Relaxed structures: BiSbAlS4Br

In BiSbAlS4Br, every Br atom was replaced by Cl or I. Each began in the structure of BiSbAlS4Br, and the atoms and the lattice relaxed within its symmetry.

BiSbAlS4Br (Cm), relaxed in LDA (CP2K):
{"group": "Cm", "cell": {"a": 11.902, "b": 3.721, "c": 8.854, "beta": 115.97}, "sites": [["Al", "2a", 0.4968, 0.5, 0.0021], ["Bi", "2a", 0.2077, 0, 0.7459], ["Br", "2a", 0.0042, 0.5, 0.4995], ["S", "2a", 0.111, 0.5, 0.9453], ["S", "2a", 0.1531, 0, 0.2879], ["S", "2a", 0.3538, 0.5, 0.7134], ["S", "2a", 0.3887, 0, 0.0628], ["Sb", "2a", 0.2847, 0.5, 0.243]]}

BiSbAlS4Cl (Cm), relaxed in rVV10 (our DFT code):
{"group": "Cm", "cell": {"a": 12.22, "b": 3.79, "c": 8.887, "beta": 117.31}, "sites": [["Al", "2a", 0.0049, 0, 0.999], ["Bi", "2a", 0.2975, 0.5, 0.2674], ["Cl", "2a", 0.4919, 0, 0.4966], ["S", "2a", 0.1112, 0.5, 0.9396], ["S", "2a", 0.1499, 0, 0.2944], ["S", "2a", 0.3436, 0.5, 0.7045], ["S", "2a", 0.3876, 0, 0.052], ["Sb", "2a", 0.2134, 0, 0.7466]]}

BiSbAlS4Cl (Cm), relaxed in HSE06+D3(BJ) (our DFT code):
{"group": "Cm", "cell": {"a": 11.78, "b": 3.692, "c": 8.522, "beta": 116.33}, "sites": [["Al", "2a", 0.4953, 0.5, 0.0012], ["Bi", "2a", 0.2025, 0, 0.7296], ["Cl", "2a", 0.0076, 0.5, 0.5026], ["S", "2a", 0.1145, 0.5, 0.949], ["S", "2a", 0.1553, 0, 0.2995], ["S", "2a", 0.3517, 0.5, 0.701], ["S", "2a", 0.3857, 0, 0.0605], ["Sb", "2a", 0.2875, 0.5, 0.2565]]}

BiSbAlS4Cl (Cm), relaxed in LDA (CP2K):
{"group": "Cm", "cell": {"a": 11.862, "b": 3.713, "c": 8.334, "beta": 115.74}, "sites": [["Al", "2a", 0.0033, 0, 0.9985], ["Bi", "2a", 0.2955, 0.5, 0.276], ["Cl", "2a", 0.496, 0, 0.4992], ["S", "2a", 0.1142, 0.5, 0.9386], ["S", "2a", 0.1459, 0, 0.3048], ["S", "2a", 0.3473, 0.5, 0.6944], ["S", "2a", 0.3862, 0, 0.0529], ["Sb", "2a", 0.2116, 0, 0.7357]]}

BiSbAlS4I (Cm), relaxed in rVV10 (our DFT code):
{"group": "Cm", "cell": {"a": 12.243, "b": 3.842, "c": 9.824, "beta": 115.88}, "sites": [["Al", "2a", 0.0051, 0, 0.9976], ["Bi", "2a", 0.2906, 0.5, 0.2336], ["I", "2a", 0.4921, 0, 0.4982], ["S", "2a", 0.1087, 0.5, 0.9392], ["S", "2a", 0.1443, 0, 0.2591], ["S", "2a", 0.3485, 0.5, 0.7389], ["S", "2a", 0.3897, 0, 0.0525], ["Sb", "2a", 0.221, 0, 0.7809]]}

BiSbAlS4I (Cm), relaxed in HSE06+D3(BJ) (our DFT code):
{"group": "Cm", "cell": {"a": 11.779, "b": 3.732, "c": 9.477, "beta": 115.27}, "sites": [["Al", "2a", 0.0045, 0, 0.9976], ["Bi", "2a", 0.291, 0.5, 0.2361], ["I", "2a", 0.4935, 0, 0.4997], ["S", "2a", 0.1118, 0.5, 0.9401], ["S", "2a", 0.1437, 0, 0.2639], ["S", "2a", 0.3486, 0.5, 0.7345], ["S", "2a", 0.3877, 0, 0.0508], ["Sb", "2a", 0.2192, 0, 0.7774]]}

BiSbAlS4I (Cm), relaxed in LDA (CP2K):
{"group": "Cm", "cell": {"a": 11.822, "b": 3.757, "c": 9.613, "beta": 115.54}, "sites": [["Al", "2a", 0.0034, 0, 0.9971], ["Bi", "2a", 0.2921, 0.5, 0.2322], ["I", "2a", 0.4942, 0, 0.501], ["S", "2a", 0.1107, 0.5, 0.9389], ["S", "2a", 0.1436, 0, 0.2591], ["S", "2a", 0.3492, 0.5, 0.7387], ["S", "2a", 0.3899, 0, 0.0532], ["Sb", "2a", 0.217, 0, 0.78]]}

BiSbAlS4Cl (Cm), held on the lattice of BiSbAlS4Br, relaxed in r2SCAN+D3(BJ) (our DFT code):
{"group": "Cm", "cell": {"a": 12.052, "b": 3.726, "c": 9.399, "beta": 117.35}, "sites": [["Al", "2a", 0.0069, 0, 0.9988], ["Bi", "2a", 0.3005, 0.5, 0.2554], ["Cl", "2a", 0.4814, 0, 0.4879], ["S", "2a", 0.1129, 0.5, 0.9438], ["S", "2a", 0.1514, 0, 0.2764], ["S", "2a", 0.3424, 0.5, 0.7226], ["S", "2a", 0.3885, 0, 0.0485], ["Sb", "2a", 0.2159, 0, 0.7667]]}

BiSbAlS4Cl (Cm), held on the lattice of BiSbAlS4Br, relaxed in rVV10 (our DFT code):
{"group": "Cm", "cell": {"a": 12.274, "b": 3.798, "c": 9.308, "beta": 117.03}, "sites": [["Al", "2a", 0.0064, 0, 0.999], ["Bi", "2a", 0.299, 0.5, 0.259], ["Cl", "2a", 0.4852, 0, 0.4917], ["S", "2a", 0.1119, 0.5, 0.9424], ["S", "2a", 0.1502, 0, 0.2817], ["S", "2a", 0.3438, 0.5, 0.7169], ["S", "2a", 0.388, 0, 0.0498], ["Sb", "2a", 0.2156, 0, 0.7595]]}

BiSbAlS4Cl (Cm), held on the lattice of BiSbAlS4Br, relaxed in HSE06+D3(BJ) (our DFT code):
{"group": "Cm", "cell": {"a": 11.817, "b": 3.696, "c": 8.991, "beta": 116.32}, "sites": [["Al", "2a", 0.0057, 0, 0.9988], ["Bi", "2a", 0.2992, 0.5, 0.2601], ["Cl", "2a", 0.4862, 0, 0.493], ["S", "2a", 0.115, 0.5, 0.9426], ["S", "2a", 0.1491, 0, 0.2848], ["S", "2a", 0.3446, 0.5, 0.7146], ["S", "2a", 0.3861, 0, 0.0485], ["Sb", "2a", 0.2142, 0, 0.7576]]}

BiSbAlS4Cl (Cm), held on the lattice of BiSbAlS4Br, relaxed in LDA (CP2K):
{"group": "Cm", "cell": {"a": 11.898, "b": 3.721, "c": 8.865, "beta": 115.99}, "sites": [["Al", "2a", 0.0042, 0, 0.998], ["Bi", "2a", 0.2978, 0.5, 0.2625], ["Cl", "2a", 0.4899, 0, 0.4964], ["S", "2a", 0.1144, 0.5, 0.9412], ["S", "2a", 0.1476, 0, 0.2879], ["S", "2a", 0.3461, 0.5, 0.7104], ["S", "2a", 0.3871, 0, 0.0509], ["Sb", "2a", 0.2128, 0, 0.7528]]}
